Relaxed structures from a DFT study of a free-standing (111) film of 5 cation layers cut from polar orthorhombic (Pca21) Hf0.5Zr0.5O2; polar axis c, Hf and Zr in alternate planes, 1×2 cell, with 1 × (O²⁻ added on the positive face and O²⁻ taken off on the negative face) per 91 Å² cell

They can include metastable forms, forms that only their symmetry keeps from distorting, and reference structures, such as a clean host or a free molecule. Many lattices were held, and may come from another functional. Learned potentials proposed many of the starting structures, and made any amorphous part.

A film (20 Hf, 80 O and 20 Zr atoms), relaxed in r2SCAN+rVV10:
120
Lattice="7.1419 0 0 7.0829 12.7104 0 0 0 28.2" pbc="T T F"
O 9.439 6.627 7.012
O 0.845 0.333 7.392
O 5.297 6.01 7.371
O 7.138 8.865 7.393
O 12.346 12.054 7.366
O 3.563 2.45 7.461
O 10.968 8.846 7.926
O 6.606 2.715 8.013
Zr 3.273 5.293 8.046
O 9.089 10.383 7.966
Hf 5.099 1.307 8.24
Zr 1.755 1.894 8.177
Zr 5.619 7.93 8.199
Hf 8.946 8.198 8.199
Zr 7.227 11.373 8.252
O 8.768 4.095 8.369
Hf 6.684 4.736 8.431
Hf 11.01 10.944 8.444
O 3.341 0.232 8.895
O 7.292 6.674 8.955
O 5.675 10.133 9.253
O 4.911 4.661 9.409
O 10.032 6.667 9.482
O 6.168 0.199 9.6
O 8.211 11.678 9.988
O 1.611 1.702 10.217
O 4.514 2.122 10.175
O 8.208 8.661 10.181
O 5.256 7.749 10.286
O 7.193 4.539 10.506
O 10.739 10.924 10.539
Zr 3.417 0.483 11.005
Zr 7.109 6.843 11.046
Zr 5.29 3.654 11.204
Hf 12.381 9.704 11.287
Zr 8.85 10.189 11.293
Hf 7.14 0.196 11.352
Hf 8.746 3.413 11.415
O 3.26 4.553 11.411
Hf 10.812 6.623 11.37
O 6.759 10.915 11.837
O 6.936 2.27 11.919
O 10.563 8.637 11.885
O 5.507 5.76 12.038
O 8.759 6.562 12.13
O 5.072 0.24 12.174
O 9.068 12.222 12.218
O 6.459 8.382 12.421
O 2.808 2.076 12.465
O 8.09 4.115 13.234
O 11.637 10.443 13.202
O 5.111 3.437 13.296
O 8.72 9.805 13.327
O 7.215 0.311 13.647
O 10.82 6.65 13.595
Zr 10.579 8.832 14.038
Zr 6.989 2.442 14.066
Zr 8.929 5.758 14.142
Zr 12.442 12.073 14.092
Hf 5.246 5.361 14.196
O 6.91 6.526 14.337
Hf 7.138 8.632 14.327
Hf 8.768 11.76 14.259
O 3.368 0.175 14.442
Hf 3.542 2.247 14.351
O 3.327 4.326 14.812
O 6.918 10.668 14.869
O 5.413 1.459 15.028
O 8.984 7.79 14.992
O 1.56 2.214 15.145
O 5.159 8.575 15.097
O 6.36 4.056 15.416
O 9.962 10.423 15.417
O 4.643 6.052 16.124
O 8.666 5.486 16.239
O 8.176 12.439 16.198
O 12.278 11.823 16.264
O 3.597 2.298 16.591
O 7.217 8.66 16.587
Zr 3.403 4.492 16.931
Zr 5.321 7.728 17.05
Zr 6.991 10.848 16.981
Hf 5.225 1.038 17.163
Zr 1.746 1.392 17.163
Hf 8.772 7.381 17.203
O 10.469 8.522 17.23
O 6.92 2.194 17.289
Hf 7.034 4.324 17.302
Hf 10.701 10.634 17.274
O 6.899 6.368 17.838
O 10.44 12.658 17.815
O 8.931 3.576 18.026
O 12.543 9.84 17.961
O 5.03 4.088 18.054
O 8.716 10.462 18.095
O 10.082 6.067 18.272
O 13.66 12.476 18.329
O 4.726 1.64 19.066
O 5.073 7.577 19.11
O 8.398 7.946 19.244
O 1.678 1.305 19.311
O 6.975 4.383 19.491
O 10.784 10.736 19.557
Zr 3.501 0.098 19.95
Zr 5.18 3.367 20.049
Zr 6.872 6.516 20.033
Zr 8.863 9.887 20.041
Hf 8.588 3.246 20.076
Hf 5.213 9.326 20.106
Hf 7.045 0.063 20.236
Hf 10.417 6.605 20.164
O 6.879 10.539 20.252
O 4.884 5.466 20.63
O 8.767 5.604 20.736
O 6.914 2.196 20.8
O 3.294 3.096 20.797
O 8.859 11.959 20.839
O 10.462 8.57 20.855
O 12.267 12.59 20.992
O 6.379 8.043 21.188

A film (20 Hf, 80 O and 20 Zr atoms), relaxed in r2SCAN+rVV10:
120
Lattice="7.1419 0 0 7.0829 12.7104 0 0 0 28.2" pbc="T T F"
O 5.506 4.637 7.025
O 0.999 0.037 7.335
O 8.72 5.57 7.358
O 6.928 9.201 7.409
O 3.639 2.419 7.504
O 12.206 12.071 7.458
O 3.92 6.811 7.567
Zr 3.679 4.759 7.947
O 10.369 9.124 8.047
Zr 6.999 11.223 8.101
O 6.909 2.501 8.174
Hf 5.197 1.317 8.344
Zr 1.825 1.649 8.286
Hf 7.026 4.646 8.261
Hf 9.023 7.451 8.252
Zr 5.361 8.14 8.255
Hf 10.771 11.015 8.624
O 6.928 6.733 8.75
O 3.378 0.313 9.046
O 9.16 3.644 9.097
O 12.543 10.073 9.222
O 8.681 10.95 9.262
O 4.976 4.778 9.472
O 6.381 0.042 9.557
O 9.697 6.387 9.721
O 8.167 8.452 10.12
O 4.657 2.101 10.217
O 1.559 1.411 10.332
O 5.123 7.748 10.294
O 7.243 4.644 10.506
O 10.774 10.987 10.697
Zr 7.096 6.807 10.961
Zr 3.462 0.501 11.165
Hf 8.811 3.394 11.178
Zr 5.362 3.743 11.213
Zr 8.838 10.04 11.164
Hf 12.369 9.676 11.32
Hf 7.17 0.267 11.395
Hf 10.744 6.572 11.421
O 6.877 10.869 11.45
O 3.32 4.516 11.57
O 6.972 2.326 11.873
O 10.511 8.643 11.891
O 5.519 5.791 12.076
O 8.967 12.142 12.064
O 5.18 0.233 12.196
O 8.687 6.61 12.21
O 2.827 2.061 12.438
O 6.465 8.384 12.394
O 8.119 4.115 13.168
O 11.758 10.426 13.205
O 5.148 3.432 13.298
O 8.709 9.809 13.293
O 7.25 0.303 13.628
O 10.803 6.653 13.608
Zr 7.038 2.493 14.024
Zr 10.564 8.83 14.033
Zr 8.894 5.723 14.11
Zr 12.465 12.088 14.143
Hf 5.242 5.368 14.194
Hf 8.776 11.73 14.21
O 3.376 0.162 14.304
Hf 3.568 2.269 14.33
Hf 7.142 8.616 14.306
O 6.894 6.538 14.389
O 3.35 4.32 14.812
O 6.931 10.672 14.853
O 5.432 1.46 15.008
O 8.986 7.806 14.999
O 1.586 2.213 15.128
O 5.157 8.575 15.086
O 6.404 4.063 15.393
O 9.997 10.443 15.383
O 4.652 6.05 16.128
O 8.68 5.483 16.236
O 8.217 12.426 16.159
O 12.29 11.842 16.265
O 3.61 2.285 16.57
O 7.224 8.675 16.581
Zr 3.414 4.496 16.923
Zr 5.334 7.734 17.032
Zr 7.015 10.85 16.972
Zr 1.758 1.385 17.144
Hf 5.247 1.061 17.158
Hf 8.783 7.384 17.178
O 10.479 8.533 17.218
O 6.943 2.202 17.273
Hf 7.058 4.335 17.288
Hf 10.712 10.637 17.266
O 6.913 6.376 17.825
O 10.455 12.662 17.806
O 12.555 9.856 17.947
O 8.95 3.576 18.015
O 5.049 4.079 18.035
O 8.733 10.469 18.078
O 10.094 6.076 18.26
O 13.701 12.489 18.307
O 4.747 1.644 19.058
O 5.088 7.591 19.096
O 8.414 7.956 19.23
O 1.698 1.311 19.3
O 6.995 4.392 19.477
O 10.794 10.738 19.542
Zr 3.516 0.102 19.937
Zr 5.199 3.378 20.035
Zr 6.89 6.527 20.018
Zr 8.878 9.887 20.03
Hf 8.606 3.252 20.063
Hf 10.431 6.614 20.149
Hf 5.229 9.335 20.093
Hf 7.067 0.07 20.221
O 6.898 10.546 20.23
O 4.902 5.476 20.611
O 8.782 5.616 20.725
O 6.931 2.203 20.786
O 3.313 3.108 20.782
O 10.478 8.577 20.846
O 8.875 11.965 20.83
O 12.287 12.587 20.971
O 6.397 8.054 21.175

A film (20 Hf, 80 O and 20 Zr atoms), relaxed in r2SCAN+rVV10:
120
Lattice="7.1419 0 0 7.0829 12.7104 0 0 0 28.1" pbc="T T F"
O 5.84 0.255 7.001
O 8.702 5.704 7.317
O 11.898 10.512 7.333
O 8.673 12.396 7.312
O 3.576 2.553 7.372
O 4.448 6.662 7.377
O 7.069 8.827 7.412
O 7.169 2.597 7.841
Zr 6.608 11.439 8.012
Zr 1.949 1.606 8.101
Zr 3.507 5.111 8.098
Zr 5.127 8.515 8.122
Hf 5.291 1.672 8.203
Hf 8.517 7.695 8.24
O 10.075 9.01 8.181
Hf 10.103 11.13 8.236
Hf 7.375 4.593 8.494
O 3.625 0.313 8.803
O 5.283 4.266 8.875
O 6.922 6.558 8.973
O 9.141 3.709 9.098
O 8.351 10.999 9.343
O 5.851 10.049 9.413
O 6.339 0.198 9.471
O 9.898 6.397 9.484
O 1.664 1.364 10.166
O 4.582 2.129 10.214
O 5.018 7.816 10.206
O 8.163 8.4 10.173
O 10.688 10.945 10.379
O 7.263 4.581 10.571
Zr 3.555 0.413 10.956
Zr 6.984 6.856 11.017
Zr 5.364 3.716 11.122
Zr 8.82 10.076 11.122
Hf 8.891 3.305 11.182
Hf 12.322 9.743 11.242
Hf 7.223 0.226 11.306
O 3.387 4.526 11.308
Hf 10.697 6.67 11.322
O 6.851 10.933 11.644
O 7.006 2.277 11.779
O 5.425 5.791 11.941
O 10.471 8.689 11.859
O 9.057 12.14 11.995
O 5.19 0.218 12.099
O 8.695 6.562 12.098
O 2.862 2.013 12.364
O 6.376 8.413 12.364
O 8.217 4.062 13.097
O 5.174 3.435 13.186
O 11.628 10.497 13.157
O 8.685 9.797 13.251
O 7.29 0.33 13.546
O 10.788 6.653 13.535
Zr 7.058 2.475 13.943
Zr 8.901 5.727 14.036
Zr 10.548 8.848 13.985
Zr 12.489 12.089 14.046
Hf 5.226 5.364 14.113
Hf 8.792 11.736 14.133
O 6.891 6.525 14.232
Hf 7.133 8.635 14.249
O 3.384 0.163 14.296
Hf 3.571 2.244 14.251
O 3.369 4.31 14.728
O 6.916 10.686 14.78
O 5.447 1.46 14.919
O 8.969 7.791 14.929
O 5.15 8.59 15.025
O 1.596 2.215 15.063
O 6.414 4.067 15.296
O 9.945 10.431 15.349
O 4.664 6.046 16.042
O 8.199 12.435 16.088
O 8.678 5.477 16.152
O 12.285 11.835 16.189
O 3.62 2.284 16.496
O 7.217 8.671 16.504
Zr 3.416 4.487 16.842
Zr 7.011 10.856 16.897
Zr 5.326 7.734 16.964
Hf 5.247 1.052 17.076
Zr 1.762 1.382 17.068
Hf 8.78 7.379 17.106
O 10.476 8.528 17.148
O 6.94 2.201 17.191
Hf 7.056 4.327 17.203
Hf 10.71 10.639 17.201
O 6.913 6.372 17.746
O 10.451 12.661 17.734
O 8.951 3.574 17.935
O 12.555 9.851 17.881
O 5.049 4.081 17.952
O 8.726 10.468 18.017
O 10.097 6.071 18.176
O 13.692 12.485 18.238
O 4.749 1.642 18.976
O 5.086 7.584 19.025
O 1.691 1.309 19.223
O 8.415 7.948 19.157
O 6.992 4.388 19.395
O 10.793 10.739 19.476
Zr 3.513 0.106 19.865
Zr 6.887 6.521 19.94
Hf 8.605 3.252 19.985
Zr 5.199 3.372 19.957
Hf 5.227 9.333 20.021
Zr 8.873 9.888 19.962
Hf 7.063 0.071 20.149
Hf 10.429 6.61 20.068
O 6.892 10.546 20.17
O 4.897 5.469 20.531
O 8.783 5.603 20.643
O 6.93 2.205 20.711
O 3.313 3.095 20.703
O 10.476 8.572 20.77
O 8.872 11.966 20.758
O 12.283 12.596 20.901
O 6.398 8.047 21.099

A film (20 Hf, 80 O and 20 Zr atoms), relaxed in r2SCAN+rVV10:
120
Lattice="7.1419 0 0 7.0829 12.7104 0 0 0 27.9" pbc="T T F"
O 8.773 5.64 7.032
O 8.203 12.676 7.017
O 5.513 4.561 7.119
O 3.622 2.392 7.202
O 7.191 9.06 7.227
O 12.275 12.097 7.151
O 3.923 6.868 7.348
O 7.032 2.461 7.775
Zr 3.654 4.856 7.811
O 10.317 9.187 7.766
Zr 7.081 11.224 7.835
Hf 8.894 7.618 7.936
Hf 5.243 1.364 8.013
Zr 1.865 1.613 7.974
Hf 7.285 4.626 8.006
Zr 5.405 8.103 8.008
Hf 10.824 11.047 8.318
O 6.906 6.685 8.461
O 3.452 0.334 8.769
O 9.159 3.688 8.833
O 12.588 10.068 8.863
O 8.715 11.022 9.021
O 6.436 0.075 9.234
O 9.431 6.516 9.485
O 4.553 5.141 9.554
O 4.71 2.203 9.855
O 8.022 8.558 9.852
O 1.587 1.425 10.037
O 5.139 7.773 10.003
O 7.141 4.589 10.137
O 10.834 11.001 10.385
Zr 7.12 6.82 10.679
Zr 3.477 0.505 10.869
Hf 8.76 3.38 10.949
Zr 8.878 10.054 10.887
Zr 5.289 3.79 10.976
Hf 12.402 9.678 11.018
Hf 7.192 0.271 11.098
Hf 10.726 6.519 11.051
O 6.882 10.893 11.167
O 3.193 4.532 11.495
O 10.508 8.636 11.547
O 6.974 2.316 11.598
O 5.569 5.792 11.836
O 9 12.138 11.766
O 5.193 0.261 11.885
O 8.654 6.64 11.958
O 2.833 2.056 12.14
O 6.441 8.383 12.129
O 8.042 4.125 12.886
O 11.754 10.426 12.891
O 5.138 3.42 13.013
O 8.72 9.799 12.997
O 7.26 0.289 13.331
O 10.82 6.662 13.283
Zr 10.579 8.803 13.703
Zr 7.028 2.479 13.755
Zr 8.924 5.713 13.807
Zr 12.474 12.074 13.841
Hf 5.254 5.381 13.91
Hf 8.788 11.716 13.924
O 3.385 0.155 14.001
Hf 3.57 2.261 14.048
Hf 7.153 8.599 14.021
O 6.904 6.536 14.151
O 3.353 4.313 14.524
O 6.938 10.663 14.555
O 5.431 1.444 14.715
O 9.013 7.79 14.706
O 1.59 2.208 14.831
O 5.157 8.58 14.795
O 6.378 4.047 15.118
O 10.006 10.428 15.084
O 4.631 6.059 15.837
O 8.684 5.463 15.938
O 8.228 12.417 15.865
O 12.297 11.834 15.962
O 3.613 2.272 16.276
O 7.237 8.671 16.288
Zr 3.418 4.488 16.633
Zr 5.339 7.731 16.734
Zr 7.019 10.84 16.676
Hf 5.252 1.046 16.869
Zr 1.764 1.374 16.86
Hf 8.789 7.368 16.879
O 10.48 8.525 16.941
O 6.949 2.187 16.974
Hf 7.065 4.325 16.998
Hf 10.714 10.622 16.965
O 6.916 6.366 17.527
O 10.463 12.649 17.513
O 12.56 9.848 17.65
O 8.956 3.56 17.725
O 5.052 4.069 17.746
O 8.737 10.465 17.785
O 10.089 6.061 17.971
O 13.706 12.478 18.014
O 4.751 1.631 18.767
O 5.094 7.578 18.8
O 8.412 7.946 18.936
O 1.703 1.297 19.009
O 7 4.382 19.185
O 10.8 10.726 19.251
Zr 3.522 0.087 19.647
Zr 5.203 3.368 19.744
Zr 6.894 6.519 19.724
Zr 8.883 9.873 19.733
Hf 8.611 3.242 19.773
Hf 5.232 9.323 19.798
Hf 7.072 0.056 19.93
Hf 10.435 6.602 19.857
O 6.902 10.533 19.935
O 4.904 5.463 20.318
O 8.786 5.604 20.435
O 6.937 2.191 20.494
O 3.318 3.096 20.492
O 8.879 11.952 20.54
O 10.482 8.564 20.551
O 12.293 12.576 20.681
O 6.397 8.042 20.883

A film (20 Hf, 80 O and 20 Zr atoms), relaxed in r2SCAN+rVV10:
120
Lattice="7.1419 0 0 7.0829 12.7104 0 0 0 28.2" pbc="T T F"
O 8.347 3.442 6.998
O 4.64 6.384 7.289
O 0.878 0.158 7.396
O 8.825 5.954 7.43
O 12.224 12.04 7.444
O 3.755 2.631 7.638
O 7.127 8.896 7.565
Zr 3.449 4.893 8.046
O 10.486 8.961 7.984
Zr 1.712 1.888 8.119
Zr 6.992 11.327 8.197
Hf 8.759 7.767 8.338
Zr 5.39 7.947 8.262
Hf 5.123 1.347 8.424
Hf 7.368 4.557 8.43
O 6.739 2.556 8.635
Hf 10.827 10.962 8.586
O 3.383 0.268 9.009
O 6.977 6.618 8.959
O 5.101 4.608 9.246
O 12.58 10.052 9.182
O 8.746 10.807 9.156
O 9.142 3.851 9.304
O 10.042 6.525 9.521
O 13.447 12.701 9.604
O 1.567 1.458 10.323
O 4.566 2.062 10.308
O 5.173 7.776 10.337
O 8.194 8.42 10.254
O 7.256 4.647 10.645
O 10.789 10.977 10.673
Zr 3.438 0.487 11.12
Zr 5.363 3.746 11.129
Zr 7.04 6.787 11.086
Zr 8.885 10.069 11.208
Hf 8.821 3.36 11.315
Hf 12.397 9.69 11.308
Hf 7.178 0.301 11.423
Hf 10.729 6.6 11.398
O 6.918 10.86 11.418
O 3.358 4.529 11.512
O 6.953 2.321 11.924
O 10.519 8.66 11.904
O 5.465 5.789 12.069
O 8.966 12.136 12.07
O 5.17 0.203 12.202
O 8.734 6.567 12.187
O 2.81 2.033 12.495
O 6.437 8.401 12.456
O 8.156 4.101 13.238
O 11.763 10.424 13.214
O 5.142 3.438 13.295
O 8.713 9.81 13.313
O 7.25 0.297 13.644
O 10.809 6.667 13.644
Zr 10.58 8.831 14.049
Zr 7.019 2.494 14.063
Zr 8.914 5.742 14.145
Zr 12.453 12.088 14.146
Hf 5.229 5.355 14.202
Hf 8.776 11.733 14.242
O 3.374 0.157 14.347
Hf 7.138 8.623 14.348
Hf 3.57 2.27 14.356
O 6.9 6.526 14.357
O 3.351 4.322 14.839
O 6.932 10.673 14.877
O 5.428 1.457 15.033
O 8.983 7.809 15.019
O 5.156 8.58 15.125
O 1.581 2.207 15.163
O 6.387 4.063 15.421
O 9.996 10.435 15.405
O 4.66 6.046 16.151
O 8.214 12.421 16.185
O 8.675 5.486 16.26
O 12.287 11.837 16.288
O 3.611 2.288 16.599
O 7.219 8.667 16.61
Zr 3.414 4.495 16.952
Zr 7.007 10.849 16.997
Zr 5.325 7.728 17.064
Hf 5.242 1.053 17.182
Zr 1.755 1.386 17.164
Hf 8.779 7.384 17.212
O 10.474 8.531 17.248
O 6.937 2.2 17.297
Hf 7.052 4.333 17.314
Hf 10.71 10.636 17.288
O 10.452 12.66 17.83
O 6.911 6.373 17.856
O 8.945 3.576 18.039
O 12.551 9.853 17.976
O 5.045 4.08 18.066
O 8.728 10.465 18.102
O 10.094 6.074 18.288
O 13.698 12.487 18.332
O 4.746 1.64 19.084
O 5.083 7.588 19.127
O 1.694 1.309 19.325
O 8.411 7.953 19.258
O 6.992 4.388 19.504
O 10.79 10.737 19.567
Zr 3.512 0.101 19.962
Zr 6.886 6.524 20.049
Hf 8.602 3.247 20.087
Zr 5.196 3.374 20.064
Hf 5.225 9.335 20.121
Zr 8.874 9.887 20.054
Hf 7.063 0.068 20.247
Hf 10.429 6.613 20.179
O 6.894 10.544 20.257
O 4.899 5.473 20.642
O 6.928 2.199 20.814
O 3.309 3.105 20.809
O 8.777 5.617 20.754
O 10.475 8.577 20.873
O 8.871 11.964 20.855
O 12.283 12.584 20.997
O 6.394 8.053 21.202
